Relaxed crystal structures

Ca2Sb2O7 (Imma), relaxed in r2SCAN+rVV10:
{"group": "Imma", "cell": {"a": 7.298, "b": 10.2, "c": 7.456}, "sites": [["Ca", "4a", 0, 0, 0], ["Ca", "4c", 0.25, 0.25, 0.25], ["Sb", "4b", 0, 0, 0.5], ["Sb", "4d", 0.25, 0.25, 0.75], ["O", "4e", 0, 0.25, 0.8479], ["O", "8h", 0, 0.0941, 0.2708], ["O", "16j", 0.2089, 0.1181, 0.563]]}
